Relaxed point defects in CsS2Y2As (P-3m1)

Each is one defect in a periodic cell, named by the atoms that it adds and removes. Nearby atoms may have rearranged, and its site needn't be the most stable one. Unless it was free, the lattice is the bulk crystal's, which may come from another functional.

One S vacancy (As12Cs12S23Y24, net moment 1.1 μB), relaxed in r2SCAN:
71
Lattice="0 0 11.4282 12.3074 7.1057 11.4282 -12.3074 7.1057 11.4282" pbc="T T T"
As 0 0.015 5.693
Y 0 2.369 7.41
S -2.05 1.185 8.87
S 2.05 1.185 8.87
S -8.201 4.737 8.861
S -4.085 4.727 8.879
S 0 4.736 8.87
S 4.085 4.727 8.879
S 8.201 4.737 8.861
Cs 0 0.009 11.399
Cs -2.043 3.548 11.399
Cs 2.043 3.548 11.399
Cs -8.185 7.094 11.424
Cs 8.185 7.094 11.424
S -4.074 2.352 13.989
S 4.074 2.352 13.989
S -6.144 5.916 13.988
S -2.023 5.905 13.989
S 2.023 5.905 13.989
S 6.144 5.916 13.988
S -10.256 5.954 13.989
S 10.256 5.954 13.989
Y -4.092 4.731 15.433
Y 4.092 4.731 15.433
Y -6.135 8.285 15.429
Y -2.056 8.308 15.429
Y 2.056 8.308 15.429
Y 6.135 8.285 15.429
Y 0 4.865 15.524
Y -10.146 8.226 15.524
Y 10.146 8.226 15.524
As -2.038 3.545 17.121
As 2.038 3.545 17.121
As -6.149 3.551 17.138
As 6.149 3.551 17.138
As -4.098 7.102 17.138
As 4.098 7.102 17.138
As -8.183 7.093 17.158
As 0 7.131 17.158
As 8.183 7.093 17.158
Y -4.102 9.474 18.846
Y 4.102 9.474 18.846
Y -6.135 5.911 18.859
Y -2.055 5.926 18.859
Y 2.055 5.926 18.859
Y 6.135 5.911 18.859
Y -8.199 9.475 18.859
Y 0 9.495 18.859
Y 8.199 9.475 18.859
S -6.151 8.286 20.29
S -2.049 8.294 20.29
S 2.049 8.294 20.29
S 6.151 8.286 20.29
S 0 11.863 20.307
Cs -4.094 7.107 22.855
Cs 0 7.128 22.852
Cs 4.094 7.107 22.855
Cs -6.157 10.651 22.855
Cs -2.056 10.665 22.855
Cs 2.056 10.665 22.855
Cs 6.157 10.651 22.855
S -4.102 9.474 25.408
S 0 9.486 25.416
S 4.102 9.474 25.408
Y -4.116 11.829 26.857
Y 4.116 11.829 26.857
Y 0 11.854 26.861
As -2.05 10.664 28.566
As 2.05 10.664 28.566
Y -2.054 13.021 30.287
Y 2.054 13.021 30.287
